Relaxed surfaces of BaMg2N2 (P-3m1)

Miller indices refer to the conventional cell with roughly a = 3.7 Å, c = 6.7 Å. A slab's termination, or an adsorbate's site, needn't be the most stable one. Unless it was free, the lattice is the bulk crystal's, which may come from another functional.

A (01-11) slab (5 Ba, 10 Mg and 10 N atoms), relaxed in r2SCAN:
25
Lattice="3.6786 0 0 -1.8393 7.4207 0 0 0 28.9733" pbc="T T F"
Mg 1.839 4.184 8.212
Ba 0 0.104 8.407
N 0 5.08 8.651
N 1.839 2.174 9.023
Mg 0 3.112 9.74
Mg 0 5.625 10.74
N 1.839 6.582 11.444
Ba 1.839 1.277 11.64
N 0 3.656 11.773
Mg 1.839 4.57 12.429
Mg 1.839 6.958 13.67
N 1.839 0.473 14.384
Ba 0 2.735 14.487
N 1.839 4.998 14.59
Mg 0 5.933 15.303
Mg 1.839 0.901 16.544
N 0 1.814 17.201
Ba 1.839 4.194 17.334
N 0 6.31 17.529
Mg 1.839 7.267 18.233
Mg 0 2.359 19.233
N 1.839 3.296 19.95
N 0 0.39 20.322
Ba 0 5.367 20.566
Mg 1.839 1.287 20.761

A (0001) slab (4 Ba, 8 Mg and 8 N atoms), relaxed in r2SCAN:
20
Lattice="3.6786 0 0 0 6.3714 0 0 0 29.2041" pbc="T T F"
Ba 0 0.2 8.289
N 1.839 5.447 9.777
N 0 2.002 10.036
Mg 0 4.084 10.205
Mg 1.839 1.206 10.553
Mg 1.839 5.257 11.952
Mg 0 2.194 12.176
N 0 4.28 12.498
N 1.839 1.079 12.727
Ba 0 6.313 14.46
Ba 1.839 3.244 14.744
N 0 2.107 16.477
N 1.839 5.277 16.706
Mg 1.839 0.992 17.028
Mg 0 4.3 17.253
Mg 0 1.98 18.651
Mg 1.839 5.474 18.999
N 1.839 1.183 19.168
N 0 4.111 19.428
Ba 1.839 2.986 20.915

A (01-12) slab (12 Ba, 24 Mg and 24 N atoms), relaxed in r2SCAN:
60
Lattice="7.3571 0 0 0 9.2473 0 0 0 29.6532" pbc="T T F"
Ba 0 8.527 7.874
Mg 0 5.604 8.491
Mg 3.679 6.127 8.477
N 1.704 6.813 8.648
N 5.654 6.813 8.648
Ba 1.902 2.22 9.916
Ba 5.455 2.22 9.916
N 3.679 4.411 9.9
N 0 4.21 9.979
Mg 1.856 5.456 10.308
Mg 5.501 5.456 10.308
Mg 1.924 8.182 10.389
Mg 5.433 8.182 10.389
N 0 0.031 10.565
N 3.679 0.048 10.797
N 1.846 6.642 12.013
N 5.511 6.642 12.013
Mg 0 7.661 12.266
Mg 3.679 7.698 12.359
Mg 0 1.091 12.542
Mg 3.679 1.111 12.618
Ba 0 4.255 12.667
Ba 3.679 4.291 12.667
N 1.832 2.233 13.042
N 5.525 2.233 13.042
N 0 8.804 14.121
N 3.679 8.803 14.205
Mg 1.824 0.644 14.496
Mg 5.534 0.644 14.496
Ba 1.815 6.585 14.827
Ba 5.542 6.585 14.827
Mg 1.824 3.279 15.157
Mg 5.534 3.279 15.157
N 3.679 4.367 15.449
N 0 4.365 15.532
N 1.832 1.689 16.611
N 5.525 1.689 16.611
Mg 3.679 2.812 17.035
Ba 0 8.915 16.986
Ba 3.679 8.879 16.986
Mg 0 2.831 17.111
Mg 3.679 5.472 17.295
Mg 0 5.509 17.387
N 1.846 6.528 17.64
N 5.511 6.528 17.64
N 3.679 3.875 18.856
N 0 3.892 19.088
Mg 1.924 4.988 19.265
Mg 5.433 4.988 19.265
Mg 1.856 7.714 19.345
Mg 5.501 7.714 19.345
Ba 1.902 1.703 19.738
Ba 5.455 1.703 19.738
N 0 8.96 19.674
N 3.679 8.759 19.753
N 1.704 6.357 21.005
N 5.654 6.357 21.005
Mg 3.679 7.043 21.176
Mg 0 7.566 21.162
Ba 0 4.643 21.779

A (10-10) slab (10 Ba, 20 Mg and 20 N atoms), relaxed in r2SCAN:
50
Lattice="6.702 0 0 0 7.3571 0 0 0 31.7286" pbc="T T F"
Ba 1.203 0.002 7.551
N 2.062 1.695 9.143
N 2.064 5.67 9.143
Mg 4.111 1.82 9.257
Mg 4.113 5.544 9.26
Mg 2.412 3.682 9.933
N 4.613 3.681 10.013
N 4.763 0.003 10.082
Mg 2.552 0.004 10.306
Ba 0.018 1.88 10.92
Ba 0.025 5.484 10.923
N 1.935 3.682 12.116
Mg 4.129 3.683 12.119
N 1.993 0.001 12.277
Mg 4.234 0 12.324
Mg 2.503 1.874 13.218
N 4.714 1.869 13.207
Mg 2.511 5.488 13.232
N 4.717 5.493 13.212
Ba 6.631 3.683 14.232
Ba 0.094 0 14.27
N 1.979 1.84 15.336
Mg 4.167 1.829 15.323
N 1.975 5.518 15.345
Mg 4.183 5.528 15.355
Mg 2.535 0.01 16.405
Mg 2.519 3.669 16.374
N 4.727 3.679 16.384
N 4.723 7.356 16.393
Ba 6.608 1.84 17.458
Ba 0.071 5.514 17.497
N 1.985 3.704 18.516
Mg 4.191 3.708 18.496
N 1.988 7.328 18.522
Mg 4.199 7.323 18.511
Mg 2.468 1.839 19.405
N 4.709 1.838 19.452
Mg 2.573 5.514 19.609
N 4.767 5.514 19.613
Ba 6.677 3.713 20.805
Ba 6.684 7.316 20.809
Mg 4.15 1.835 21.423
N 1.939 1.836 21.646
N 2.089 5.515 21.716
Mg 4.29 5.515 21.796
Mg 2.591 0.02 22.471
Mg 2.589 3.653 22.468
N 4.64 0.145 22.586
N 4.638 3.526 22.586
Ba 5.499 1.837 24.178
